Relaxed structures from a DFT study of the In vacancy at the perfect screw dislocation in InP (F-43m)

They can include metastable forms and reference structures, such as a clean host or a free molecule. Learned potentials proposed many of the starting structures, and made any amorphous part.

The defect in the perfect supercell (In287P288, charge +1), relaxed in r2SCAN:
575
Lattice="21.7031 -20.4618 0 21.7031 20.4618 0 0 0 16.707" pbc="T T T"
In 21.708 -20.45 0.002
P 21.701 -17.896 -0.001
P 16.882 -14.483 -0.001
P 12.056 -11.077 0
In 14.469 -10.227 -0.002
In 9.642 -6.824 0
P 9.641 -4.266 -0.001
In 4.817 -3.415 0.001
P 4.813 -0.858 -0.002
P 33.762 -0.839 0.001
P 40.989 -0.824 0.003
P 36.172 2.575 0.003
In 31.345 3.421 0.002
In 38.583 3.424 -0.001
P 31.345 5.977 0.002
In 26.522 6.818 -0.001
In 33.758 6.828 0.001
P 19.285 9.37 0.001
P 26.519 9.377 0.002
In 21.698 10.223 0.001
In 28.932 10.23 0.001
P 21.689 12.785 0.014
P 28.93 12.787 0.003
In 24.11 13.64 0.007
In 17.324 13.838 0.033
P 24.104 16.196 0.004
In 19.299 17.095 0.001
P 15.531 9.56 1.848
In 27.799 -6.822 2.044
In 15.621 6.954 1.998
In 17.999 10.205 2.044
In 20.498 -17.042 2.088
P 20.499 -14.486 2.085
P 27.727 -14.499 2.081
In 15.674 -13.634 2.087
In 22.911 -13.635 2.083
P 15.677 -11.078 2.086
P 22.918 -11.077 2.081
P 30.138 -11.093 2.079
In 10.848 -10.229 2.089
In 18.09 -10.227 2.084
In 25.329 -10.227 2.078
P 10.849 -7.672 2.09
P 18.098 -7.67 2.083
P 25.374 -7.669 2.067
P 32.56 -7.716 2.088
In 13.264 -6.822 2.087
In 20.511 -6.818 2.081
P 6.022 -4.264 2.089
P 13.263 -4.264 2.085
P 20.504 -4.26 2.08
P 27.754 -4.267 2.075
P 34.964 -4.189 2.052
In 8.437 -3.413 2.087
In 15.676 -3.414 2.083
In 22.916 -3.409 2.08
In 30.165 -3.42 2.069
In 37.397 -3.386 2.136
P 8.437 -0.856 2.084
P 15.675 -0.856 2.08
P 22.912 -0.851 2.08
P 30.15 -0.862 2.082
P 1.2 -0.849 2.091
P 37.373 -0.836 2.089
In 3.615 0 2.088
In 10.85 -0.005 2.082
In 18.083 0.003 2.08
In 25.323 -0.001 2.083
In 32.552 0.008 2.081
In 39.785 0.018 2.098
P 3.612 2.557 2.086
P 10.851 2.555 2.078
P 18.081 2.564 2.076
P 25.319 2.557 2.083
P 32.553 2.564 2.089
P 39.787 2.571 2.09
In 6.024 3.404 2.082
In 13.265 3.407 2.075
In 20.494 3.41 2.079
In 27.731 3.408 2.086
In 34.963 3.422 2.09
P 13.26 5.969 2.071
P 20.488 5.97 2.081
P 27.728 5.967 2.088
P 34.965 5.977 2.089
In 8.434 6.806 2.075
In 22.902 6.815 2.083
In 30.139 6.824 2.09
P 22.899 9.376 2.089
P 30.138 9.381 2.091
In 10.857 10.164 2.078
In 25.314 10.228 2.091
P 25.309 12.787 2.096
In 27.726 13.641 2.091
In 20.531 13.655 2.121
P 20.484 16.209 2.092
In 22.907 17.058 2.091
P 18.084 12.782 2.161
In 34.757 -6.623 2.538
In 16.86 3.46 4.137
P 16.833 6.037 4.098
P 19.242 9.397 4.14
In 14.463 10.208 4.083
In 21.705 -20.451 4.181
P 21.701 -17.897 4.177
In 24.113 -17.049 4.175
P 16.881 -14.485 4.176
P 24.112 -14.492 4.172
In 19.293 -13.634 4.174
In 26.523 -13.645 4.17
P 12.056 -11.08 4.177
P 19.298 -11.078 4.172
P 26.526 -11.087 4.169
In 14.47 -10.228 4.175
In 21.71 -10.226 4.17
In 28.936 -10.246 4.17
P 14.475 -7.671 4.175
P 21.73 -7.669 4.165
P 28.942 -7.686 4.17
In 9.64 -6.821 4.178
In 16.89 -6.821 4.173
In 24.147 -6.821 4.157
In 31.333 -6.823 4.202
P 9.641 -4.264 4.176
P 16.886 -4.264 4.17
P 24.129 -4.264 4.166
P 31.36 -4.268 4.173
P 38.593 -4.227 4.215
In 4.817 -3.411 4.177
In 12.056 -3.413 4.172
In 19.297 -3.409 4.169
In 26.54 -3.417 4.166
In 33.753 -3.373 4.2
P 4.817 -0.854 4.176
P 12.056 -0.854 4.17
P 26.533 -0.859 4.169
P 19.293 -0.85 4.165
P 33.762 -0.83 4.18
P 40.994 -0.836 4.183
In 7.231 -0.005 4.173
In 14.469 -0.002 4.166
In 21.705 0 4.168
In 28.942 -0.006 4.171
In 36.177 0.016 4.185
P 7.23 2.553 4.17
P 14.466 2.559 4.162
P 21.7 2.56 4.167
P 28.939 2.552 4.173
P 36.171 2.569 4.179
In 9.642 3.4 4.166
In 24.112 3.409 4.171
In 31.347 3.413 4.178
In 38.583 3.422 4.179
P 9.639 5.959 4.165
P 24.107 5.968 4.173
P 31.346 5.97 4.177
In 12.049 6.802 4.162
In 19.263 6.832 4.155
In 26.521 6.818 4.175
In 33.758 6.826 4.178
P 12.055 9.365 4.174
P 26.517 9.378 4.179
In 21.671 10.225 4.163
In 28.93 10.233 4.178
P 21.693 12.786 4.209
P 28.926 12.79 4.183
In 24.112 13.643 4.188
In 16.891 13.7 4.244
P 24.104 16.2 4.181
In 19.311 17.076 4.194
P 14.497 12.782 4.281
In 18.08 0.016 6.243
P 18.071 2.582 6.224
In 20.487 3.419 6.248
P 13.259 5.959 6.247
P 20.477 5.981 6.243
In 15.663 6.831 6.229
P 15.65 9.398 6.208
In 20.495 -17.045 6.266
P 20.496 -14.489 6.263
P 27.727 -14.499 6.258
In 15.674 -13.635 6.265
In 22.907 -13.638 6.261
P 15.678 -11.078 6.263
P 22.911 -11.081 6.26
P 30.141 -11.094 6.256
In 10.848 -10.228 6.264
In 18.091 -10.227 6.261
In 25.322 -10.234 6.259
P 10.85 -7.671 6.264
P 18.105 -7.67 6.26
P 25.333 -7.676 6.259
P 32.564 -7.684 6.276
In 13.265 -6.821 6.262
In 20.521 -6.82 6.258
In 27.739 -6.822 6.268
P 6.018 -4.265 6.267
P 13.264 -4.264 6.26
P 20.508 -4.262 6.256
P 27.743 -4.267 6.261
P 34.965 -4.256 6.282
In 8.433 -3.415 6.263
In 15.677 -3.413 6.256
In 22.921 -3.414 6.257
In 30.15 -3.412 6.27
In 37.37 -3.386 6.304
P 1.201 -0.85 6.268
P 8.434 -0.858 6.261
P 15.675 -0.854 6.252
P 22.913 -0.855 6.255
P 30.147 -0.857 6.264
P 37.374 -0.837 6.278
In 3.614 0 6.265
In 10.848 -0.008 6.258
In 25.325 -0.006 6.259
In 32.554 0.004 6.279
In 39.788 0.012 6.275
P 3.613 2.557 6.262
P 10.847 2.55 6.255
P 25.32 2.553 6.258
P 32.554 2.56 6.267
P 39.786 2.566 6.268
In 6.025 3.405 6.259
In 13.258 3.4 6.251
In 27.731 3.405 6.262
In 34.964 3.417 6.269
P 27.728 5.964 6.262
P 34.965 5.973 6.266
In 8.435 6.808 6.256
In 22.894 6.822 6.255
In 30.138 6.825 6.262
P 22.881 9.383 6.256
P 30.138 9.382 6.264
In 10.845 10.216 6.261
In 18.066 10.23 6.253
In 25.301 10.229 6.262
P 18.07 12.792 6.313
P 25.298 12.788 6.283
In 20.484 13.65 6.296
In 27.717 13.639 6.272
P 20.494 16.204 6.281
In 22.908 17.056 6.273
In 34.96 -6.808 6.4
P 24.111 -14.494 8.349
In 26.521 -13.646 8.346
P 26.526 -11.088 8.347
In 21.707 -10.226 8.349
In 28.936 -10.241 8.344
P 14.476 -7.67 8.349
In 16.891 -6.82 8.347
P 16.886 -4.263 8.344
P 24.127 -4.264 8.35
In 12.055 -3.418 8.348
In 19.296 -3.406 8.34
P 12.054 -0.86 8.345
P 26.53 -0.858 8.35
P 19.289 -0.845 8.331
In 7.228 -0.008 8.35
In 14.467 -0.012 8.341
In 21.703 0.001 8.34
P 7.227 2.55 8.348
P 14.467 2.545 8.335
P 21.697 2.561 8.335
In 9.64 3.396 8.344
In 16.875 3.406 8.327
In 24.11 3.408 8.343
In 31.343 3.422 8.35
P 9.64 5.955 8.342
P 16.871 5.967 8.314
P 24.104 5.968 8.341
P 31.345 5.977 8.35
In 12.051 6.799 8.335
In 19.28 6.823 8.341
In 26.519 6.817 8.348
P 12.051 9.359 8.339
P 19.271 9.387 8.346
P 26.513 9.376 8.348
In 14.45 10.23 8.315
In 21.7 -20.458 8.357
P 21.699 -17.902 8.353
In 24.111 -17.052 8.35
P 16.88 -14.488 8.354
In 19.292 -13.635 8.352
P 12.057 -11.078 8.352
P 19.296 -11.078 8.35
In 14.47 -10.227 8.351
P 21.728 -7.669 8.353
P 28.947 -7.683 8.357
In 9.641 -6.824 8.352
In 24.145 -6.821 8.361
In 31.347 -6.822 8.36
P 9.64 -4.267 8.351
P 31.355 -4.269 8.36
P 38.577 -4.26 8.376
In 4.814 -3.414 8.357
In 26.539 -3.416 8.355
In 33.763 -3.413 8.387
P 4.814 -0.857 8.354
P 33.761 -0.855 8.364
P 40.989 -0.846 8.361
In 28.94 -0.006 8.356
In 36.168 0.011 8.37
P 28.937 2.553 8.351
P 36.169 2.566 8.359
In 38.581 3.418 8.358
In 33.758 6.828 8.352
In 21.686 10.232 8.352
In 28.927 10.23 8.351
P 21.66 12.791 8.394
P 28.929 12.787 8.355
In 16.863 13.648 8.409
In 24.084 13.64 8.372
P 24.101 16.196 8.363
In 19.284 17.062 8.367
P 14.454 12.79 8.495
In 20.494 -17.047 10.441
P 20.498 -14.49 10.44
P 27.722 -14.504 10.433
In 15.674 -13.632 10.441
In 22.909 -13.638 10.437
P 15.677 -11.076 10.44
P 22.913 -11.079 10.436
P 30.137 -11.101 10.429
In 10.847 -10.23 10.44
In 18.09 -10.225 10.438
In 25.323 -10.227 10.434
P 10.849 -7.673 10.44
P 18.098 -7.668 10.437
P 32.553 -7.714 10.439
In 13.265 -6.824 10.438
In 20.511 -6.815 10.437
P 6.019 -4.268 10.444
P 13.262 -4.267 10.436
P 20.502 -4.256 10.432
P 27.75 -4.267 10.447
In 8.434 -3.419 10.44
In 15.676 -3.417 10.433
In 22.915 -3.408 10.435
P 1.195 -0.858 10.445
P 8.432 -0.862 10.438
P 15.674 -0.86 10.429
P 22.909 -0.85 10.431
P 30.148 -0.861 10.444
In 3.608 -0.006 10.441
In 10.846 -0.016 10.434
In 18.085 -0.007 10.425
In 25.321 -0.001 10.436
In 32.547 0.023 10.439
In 39.779 0.005 10.448
P 10.845 2.541 10.43
P 3.608 2.552 10.439
P 18.083 2.552 10.415
P 25.317 2.557 10.433
P 32.549 2.577 10.436
P 39.786 2.562 10.445
In 6.02 3.4 10.436
In 13.259 3.382 10.423
In 20.493 3.406 10.426
In 27.729 3.408 10.438
In 34.962 3.425 10.444
P 13.259 5.938 10.415
P 20.49 5.967 10.425
P 27.726 5.967 10.437
P 34.965 5.98 10.441
In 8.429 6.802 10.43
In 15.667 6.791 10.41
In 22.903 6.815 10.433
In 30.137 6.824 10.44
P 15.669 9.353 10.38
P 22.898 9.375 10.435
P 30.136 9.381 10.44
In 10.848 10.186 10.436
In 18.067 10.231 10.44
In 25.313 10.225 10.44
P 25.307 12.783 10.447
In 27.723 13.637 10.444
In 22.892 17.047 10.45
P 25.369 -7.67 10.452
In 27.793 -6.823 10.476
P 34.953 -4.253 10.493
In 30.161 -3.421 10.461
In 37.363 -3.409 10.46
P 37.37 -0.851 10.456
P 17.99 12.792 10.542
In 20.426 13.642 10.481
P 20.474 16.196 10.458
In 34.916 -6.803 10.604
P 21.697 -17.906 12.529
In 24.109 -17.052 12.526
P 16.883 -14.48 12.529
P 24.113 -14.493 12.525
In 19.295 -13.632 12.528
In 26.524 -13.641 12.521
P 12.055 -11.077 12.529
P 19.299 -11.075 12.527
P 26.53 -11.08 12.52
In 14.469 -10.227 12.528
In 21.71 -10.223 12.525
In 28.938 -10.227 12.51
P 14.473 -7.67 12.527
P 21.724 -7.666 12.526
In 9.642 -6.825 12.529
In 16.887 -6.82 12.526
In 24.14 -6.818 12.529
P 9.64 -4.269 12.528
P 16.883 -4.263 12.523
P 24.123 -4.26 12.524
P 31.397 -4.256 12.543
In 4.814 -3.417 12.532
In 12.055 -3.421 12.525
In 19.294 -3.408 12.522
In 26.534 -3.409 12.529
P 4.811 -0.861 12.529
P 12.053 -0.864 12.522
P 26.53 -0.852 12.525
P 40.983 -0.859 12.535
P 19.29 -0.85 12.519
P 33.755 -0.802 12.524
In 7.225 -0.014 12.526
In 14.466 -0.017 12.518
In 21.702 -0.001 12.52
In 28.942 -0.001 12.531
In 36.166 0.029 12.538
In 43.396 -0.002 12.531
P 7.221 2.542 12.524
P 14.466 2.539 12.513
P 21.698 2.558 12.518
P 28.937 2.557 12.527
P 36.173 2.581 12.531
In 9.634 3.381 12.519
In 16.878 3.388 12.506
In 24.111 3.408 12.523
In 31.345 3.42 12.529
In 38.584 3.427 12.531
P 9.628 5.937 12.515
P 16.876 5.945 12.496
P 24.108 5.967 12.523
P 31.344 5.976 12.529
In 12.042 6.761 12.502
In 19.283 6.807 12.515
In 26.522 6.817 12.527
In 33.757 6.829 12.53
P 12.047 9.31 12.51
P 19.284 9.371 12.517
P 26.518 9.375 12.529
In 14.467 10.126 12.478
In 21.698 10.215 12.528
In 28.932 10.229 12.53
P 21.69 12.776 12.531
P 28.929 12.786 12.532
In 24.107 13.639 12.535
P 24.101 16.194 12.535
In 19.26 17.046 12.541
P 29.052 -7.668 12.567
In 31.494 -6.807 12.565
P 38.544 -4.261 12.564
In 33.806 -3.35 12.619
In 16.733 13.656 12.639
P 14.298 12.677 12.816
In 20.497 -17.043 14.616
P 20.5 -14.486 14.616
P 27.719 -14.506 14.61
In 15.675 -13.631 14.618
In 22.912 -13.635 14.613
P 15.677 -11.075 14.617
P 22.918 -11.077 14.613
P 30.11 -11.112 14.595
In 10.848 -10.229 14.618
In 18.09 -10.225 14.615
In 25.33 -10.226 14.611
P 32.887 -7.783 14.612
P 10.849 -7.673 14.618
P 18.097 -7.668 14.614
P 25.363 -7.669 14.615
In 13.264 -6.822 14.616
In 20.511 -6.816 14.613
In 27.78 -6.822 14.619
P 34.941 -4.438 14.58
P 6.019 -4.269 14.619
P 13.262 -4.266 14.615
P 20.502 -4.258 14.611
P 27.744 -4.265 14.615
In 8.434 -3.42 14.617
In 15.675 -3.415 14.612
In 22.914 -3.408 14.612
In 30.154 -3.416 14.611
In 37.222 -3.388 14.581
P 1.195 -0.856 14.62
P 8.431 -0.864 14.614
P 15.674 -0.858 14.61
P 22.909 -0.85 14.61
P 30.153 -0.856 14.617
P 37.373 -0.834 14.622
In 3.61 -0.005 14.617
In 10.845 -0.019 14.611
In 18.083 0 14.609
In 25.321 0 14.613
In 32.558 0.024 14.62
In 39.779 0.014 14.614
P 10.841 2.538 14.608
P 3.607 2.552 14.615
P 18.078 2.56 14.607
P 25.319 2.558 14.612
P 32.551 2.577 14.621
P 39.789 2.569 14.619
In 6.019 3.398 14.612
In 13.255 3.376 14.602
In 20.492 3.405 14.607
In 27.731 3.409 14.616
In 34.964 3.425 14.62
P 13.251 5.931 14.595
P 20.491 5.965 14.606
P 27.728 5.967 14.617
P 34.965 5.981 14.619
In 8.428 6.789 14.604
In 15.664 6.761 14.591
In 22.904 6.814 14.613
In 30.139 6.824 14.618
P 15.678 9.311 14.555
P 22.901 9.374 14.619
P 30.138 9.381 14.619
In 10.819 10.128 14.597
In 18.073 10.165 14.617
In 25.316 10.225 14.619
P 18.076 12.747 14.625
P 25.308 12.784 14.624
In 20.519 13.642 14.617
In 27.724 13.637 14.621
P 20.48 16.196 14.627
In 22.901 17.051 14.623
P 35.118 -7.474 14.881
In 14.245 10.496 16.314
In 31.513 -6.808 16.634
In 33.798 -3.395 16.56
In 24.114 -17.046 16.704
P 24.116 -14.488 16.702
In 19.294 -13.633 16.704
In 26.528 -13.639 16.7
P 19.299 -11.076 16.703
P 26.539 -11.077 16.699
In 21.71 -10.225 16.7
In 28.95 -10.229 16.693
P 14.472 -7.67 16.705
P 21.724 -7.667 16.7
P 29.07 -7.67 16.67
In 16.887 -6.82 16.703
In 24.139 -6.818 16.698
P 16.883 -4.263 16.701
P 24.125 -4.261 16.7
P 31.391 -4.263 16.689
P 38.538 -4.183 16.688
In 12.055 -3.417 16.703
In 19.294 -3.408 16.7
In 26.535 -3.408 16.7
P 12.054 -0.86 16.701
P 26.53 -0.852 16.701
P 19.291 -0.849 16.699
In 7.227 -0.012 16.703
In 14.467 -0.011 16.699
In 21.703 0 16.699
In 28.942 -0.002 16.701
In 36.164 0.022 16.701
P 7.222 2.544 16.7
P 14.465 2.548 16.695
P 21.7 2.559 16.697
P 28.938 2.557 16.705
In 9.634 3.385 16.696
In 16.871 3.41 16.699
In 24.112 3.407 16.701
P 9.627 5.942 16.693
P 16.868 5.973 16.694
P 24.109 5.966 16.703
In 12.045 6.762 16.685
In 19.285 6.806 16.695
P 12.009 9.311 16.683
